Relaxed crystal structures

Na2Cu2MgSi2Se6 (C2), relaxed in r2SCAN+rVV10:
{"group": "C2", "cell": {"a": 6.603, "b": 11.454, "c": 7.954, "beta": 105.89}, "sites": [["Na", "2b", 0, 0.1667, 0.5], ["Na", "2b", 0, 0.8216, 0.5], ["Mg", "2a", 0, 0.3313, 0], ["Cu", "4c", 0.0634, 0.6663, 0.1757], ["Si", "4c", 0.0504, -0.0025, 0.1498], ["Se", "4c", 0.2276, 0.1693, 0.2281], ["Se", "4c", 0.7516, 0.9879, 0.2412], ["Se", "4c", 0.2637, 0.8399, 0.2367]]}

NaCu2ScSi2Se6 (C2), relaxed in r2SCAN+rVV10:
{"group": "C2", "cell": {"a": 6.557, "b": 11.32, "c": 8.004, "beta": 107.07}, "sites": [["Na", "2b", 0, 0.1667, 0.5], ["Sc", "2a", 0, 0.3267, 0], ["Cu", "4c", 0.0629, 0.6567, 0.1726], ["Si", "4c", 0.0519, -0.007, 0.1491], ["Se", "4c", 0.2333, 0.1646, 0.2388], ["Se", "4c", 0.7568, 0.9781, 0.2439], ["Se", "4c", 0.2673, 0.8328, 0.231]]}

Cu2Al2Si5Se10 (C2), relaxed in r2SCAN+rVV10:
{"group": "C2", "cell": {"a": 10.743, "b": 10.656, "c": 8.54, "beta": 108.45}, "sites": [["Cu", "2b", 0, 0.1093, 0.5], ["Cu", "2b", 0, 0.625, 0.5], ["Al", "4c", 0.7629, 0.8676, 0.5026], ["Si", "2a", 0, -0.0035, 0], ["Si", "4c", 0.8288, 0.1217, 0.8198], ["Si", "4c", 0.0876, 0.8654, 0.8327], ["Se", "4c", 0.7475, 0.2351, 0.995], ["Se", "4c", 0.6658, -0.0117, 0.6718], ["Se", "4c", 0.9203, 0.249, 0.669], ["Se", "4c", 0.9198, 0.7351, 0.6903], ["Se", "4c", 0.1773, 0.9991, 0.6878]]}

Cu2Al2Si5Se8S2 (C2), relaxed in r2SCAN+rVV10:
{"group": "C2", "cell": {"a": 10.626, "b": 10.549, "c": 8.477, "beta": 108.15}, "sites": [["Cu", "2b", 0, 0.1093, 0.5], ["Cu", "2b", 0, 0.6251, 0.5], ["Al", "4c", 0.7628, 0.8697, 0.506], ["Si", "2a", 0, -0.0019, 0], ["Si", "4c", 0.8261, 0.1258, 0.8225], ["Si", "4c", 0.0911, 0.8636, 0.8341], ["S", "4c", 0.7443, 0.2379, 0.9811], ["Se", "4c", 0.6639, -0.0116, 0.6783], ["Se", "4c", 0.9208, 0.2514, 0.6702], ["Se", "4c", 0.9195, 0.7344, 0.6933], ["Se", "4c", 0.1799, 1.0012, 0.6893]]}

Cu4Al4Si7Se18 (C2), relaxed in r2SCAN+rVV10:
{"group": "C2", "cell": {"a": 11.005, "b": 10.677, "c": 13.564, "beta": 101.71}, "sites": [["Cu", "4c", 0.0427, 0.1234, 0.7041], ["Cu", "4c", 0.0563, 0.618, 0.6986], ["Al", "4c", 0.8067, 0.8764, 0.6969], ["Al", "4c", 0.792, 0.364, 0.6976], ["Si", "2a", 0, -0.0028, 0], ["Si", "4c", 0.8445, 0.1231, 0.8951], ["Si", "4c", 0.0998, 0.8653, 0.8959], ["Si", "4c", 0.75, 0.12, 0.4943], ["Se", "4c", 0.7377, 0.2328, 0.9971], ["Se", "4c", 0.6997, 0.9865, 0.8075], ["Se", "4c", 0.9538, 0.2572, 0.8121], ["Se", "4c", 0.9504, 0.74, 0.8029], ["Se", "4c", 0.1997, -0.0032, 0.8053], ["Se", "4c", 0.9033, -0.0016, 0.5869], ["Se", "4c", 0.6417, 0.2435, 0.5848], ["Se", "4c", 0.647, 0.7481, 0.5979], ["Se", "4c", 0.8995, 0.491, 0.5959]]}

CuAlSi2TeSe5 (P2), relaxed in r2SCAN+rVV10:
{"group": "P2", "cell": {"a": 5.574, "b": 5.595, "c": 8.146, "beta": 108.88}, "sites": [["Cu", "1a", 0, 0, 0], ["Al", "1c", 0.5, 0.5027, 0], ["Si", "2e", 0.6546, -0.0008, 0.3302], ["Se", "2e", 0.332, 0.7438, 0.1813], ["Se", "2e", 0.8356, 0.2545, 0.1801], ["Se", "1d", 0.5, 0.2451, 0.5], ["Te", "1b", 0, 0.7239, 0.5]]}

Cu2Al2Si5Se6S4 (C2), relaxed in r2SCAN+rVV10:
{"group": "C2", "cell": {"a": 10.66, "b": 10.413, "c": 8.385, "beta": 108.52}, "sites": [["Cu", "2b", 0, 0.103, 0.5], ["Cu", "2b", 0, 0.61, 0.5], ["Al", "4c", 0.7647, 0.869, 0.5013], ["Si", "2a", 0, 0.9928, 0], ["Si", "4c", 0.8281, 0.1182, 0.8149], ["Si", "4c", 0.0874, 0.8616, 0.8285], ["Se", "4c", 0.7471, 0.23, 0.9958], ["S", "4c", 0.6763, 0.9925, 0.6618], ["Se", "4c", 0.9236, 0.252, 0.6702], ["Se", "4c", 0.9174, 0.7282, 0.69], ["S", "4c", 0.1655, 0.9875, 0.68]]}

Na2CaCu2Si2Se6 (C2), relaxed in r2SCAN+rVV10:
{"group": "C2", "cell": {"a": 6.75, "b": 11.641, "c": 8.045, "beta": 106.03}, "sites": [["Na", "2b", 0, 0.1667, 0.5], ["Na", "2b", 0, 0.8171, 0.5], ["Ca", "2a", 0, 0.3299, 0], ["Cu", "4c", 0.0602, 0.6594, 0.1739], ["Si", "4c", 0.0498, 0.9923, 0.1504], ["Se", "4c", 0.2374, 0.1553, 0.2373], ["Se", "4c", 0.7645, 0.9906, 0.2508], ["Se", "4c", 0.2472, 0.8336, 0.245]]}

Na2CaCu2Ge2Se6 (C2), relaxed in r2SCAN+rVV10:
{"group": "C2", "cell": {"a": 6.806, "b": 11.781, "c": 8.106, "beta": 105.55}, "sites": [["Na", "2b", 0, 0.1667, 0.5], ["Na", "2b", 0, 0.8195, 0.5], ["Ca", "2a", 0, 0.3328, 0], ["Cu", "4c", 0.061, 0.6606, 0.1797], ["Ge", "4c", 0.05, 0.994, 0.155], ["Se", "4c", 0.2394, 0.1629, 0.2384], ["Se", "4c", 0.7537, 0.9917, 0.2567], ["Se", "4c", 0.2516, 0.8301, 0.247]]}

Na2CaCu2GeSiSe6 (P1), relaxed in r2SCAN+rVV10:
{"group": "P1", "cell": {"a": 6.771, "b": 6.76, "c": 8.069, "alpha": 97.95, "beta": 97.82, "gamma": 119.9}, "sites": [["Na", "1a", 0.8333, 0.1667, 0.5], ["Na", "1a", 0.1823, 0.8194, 0.5006], ["Ca", "1a", 0.6662, 0.3287, 0.0024], ["Cu", "1a", 0.4, 0.7204, 0.1819], ["Cu", "1a", 0.2782, 0.5991, 0.83], ["Ge", "1a", 0.0515, 0.038, 0.148], ["Si", "1a", 0.9512, 0.9375, 0.8425], ["Se", "1a", 0.0758, 0.3997, 0.24], ["Se", "1a", 0.7626, 0.7435, 0.2573], ["Se", "1a", 0.4205, 0.082, 0.249], ["Se", "1a", 0.6037, 0.9155, 0.7639], ["Se", "1a", 0.2413, 0.2259, 0.75], ["Se", "1a", 0.9183, 0.5851, 0.7565]]}

Cu4Al4Si7Se10S8 (P1), relaxed in r2SCAN:
{"group": "P1", "cell": {"a": 7.572, "b": 7.572, "c": 13.258, "alpha": 98.25, "beta": 81.86, "gamma": 90.01}, "sites": [["Cu", "1a", 0.079, 0.671, 0.684], ["Cu", "1a", 0.5697, 0.1558, 0.6817], ["Cu", "1a", 0.1575, 0.0754, 0.316], ["Cu", "1a", 0.6718, 0.5677, 0.318], ["Al", "1a", 0.0753, 0.1542, 0.686], ["Al", "1a", 0.5715, 0.6737, 0.6864], ["Al", "1a", 0.1562, 0.5691, 0.3135], ["Al", "1a", 0.6757, 0.0723, 0.3146], ["Si", "1a", 0.37, 0.8655, 0.4948], ["Si", "1a", 0.8691, 0.3692, 0.5053], ["Si", "1a", -0.0031, -0.01, -0.0001], ["Si", "1a", 0.2785, 0.9658, 0.8888], ["Si", "1a", 0.7672, 0.9672, 0.8911], ["Si", "1a", 0.9652, 0.2738, 0.1103], ["Si", "1a", 0.9647, 0.7629, 0.1096], ["Se", "1a", 0.4953, 0.0074, 0.9945], ["Se", "1a", -0.0274, 0.4917, 0.0054], ["Se", "1a", 0.2953, 0.2062, 0.7993], ["Se", "1a", 0.2962, 0.6792, 0.8012], ["Se", "1a", 0.7943, 0.1953, 0.7947], ["Se", "1a", 0.7972, 0.6892, 0.7965], ["Se", "1a", 0.2067, 0.2931, 0.1991], ["Se", "1a", 0.681, 0.2918, 0.2011], ["Se", "1a", 0.1968, 0.7936, 0.2031], ["Se", "1a", 0.6879, 0.7919, 0.2052], ["S", "1a", 0.1087, 0.8891, 0.5816], ["S", "1a", 0.5893, 0.885, 0.5809], ["S", "1a", 0.0879, 0.3867, 0.5926], ["S", "1a", 0.6063, 0.3956, 0.5918], ["S", "1a", 0.3961, 0.0847, 0.4077], ["S", "1a", 0.3871, 0.6027, 0.408], ["S", "1a", 0.8923, 0.5876, 0.4187], ["S", "1a", 0.8886, 0.1068, 0.4191]]}

K2CaCu2Ge2Se6 (C2), relaxed in r2SCAN:
{"group": "C2", "cell": {"a": 6.886, "b": 11.935, "c": 8.983, "beta": 104.96}, "sites": [["K", "2b", 0, 0.1667, 0.5], ["K", "2b", 0, 0.8222, 0.5], ["Ca", "2a", 0, 0.3291, 0], ["Cu", "4c", 0.058, 0.6616, 0.1645], ["Ge", "4c", 0.0471, 0.9942, 0.1398], ["Se", "4c", 0.2376, 0.1602, 0.217], ["Se", "4c", 0.7469, 0.9931, 0.2255], ["Se", "4c", 0.2434, 0.8306, 0.2214]]}

K2SrCu2Ge2Se6 (C2), relaxed in r2SCAN+rVV10:
{"group": "C2", "cell": {"a": 6.951, "b": 12.057, "c": 8.955, "beta": 105.61}, "sites": [["K", "2b", 0, 0.1667, 0.5], ["K", "2b", 0, 0.8201, 0.5], ["Sr", "2a", 0, 0.3237, 0], ["Cu", "4c", 0.0567, 0.6571, 0.1632], ["Ge", "4c", 0.0474, 0.9903, 0.1417], ["Se", "4c", 0.248, 0.1492, 0.2276], ["Se", "4c", 0.7544, 0.9944, 0.2312], ["Se", "4c", 0.2343, 0.8259, 0.2267]]}

K2SrCu2Ge2Se6 (C2), relaxed in r2SCAN:
{"group": "C2", "cell": {"a": 6.998, "b": 12.085, "c": 9.042, "beta": 105.29}, "sites": [["K", "2b", 0, 0.1667, 0.5], ["K", "2b", 0, 0.8194, 0.5], ["Sr", "2a", 0, 0.3248, 0], ["Cu", "4c", 0.0576, 0.656, 0.1657], ["Ge", "4c", 0.0479, 0.9898, 0.1406], ["Se", "4c", 0.2468, 0.149, 0.2241], ["Se", "4c", 0.7566, 0.9943, 0.2305], ["Se", "4c", 0.2323, 0.8254, 0.2252]]}
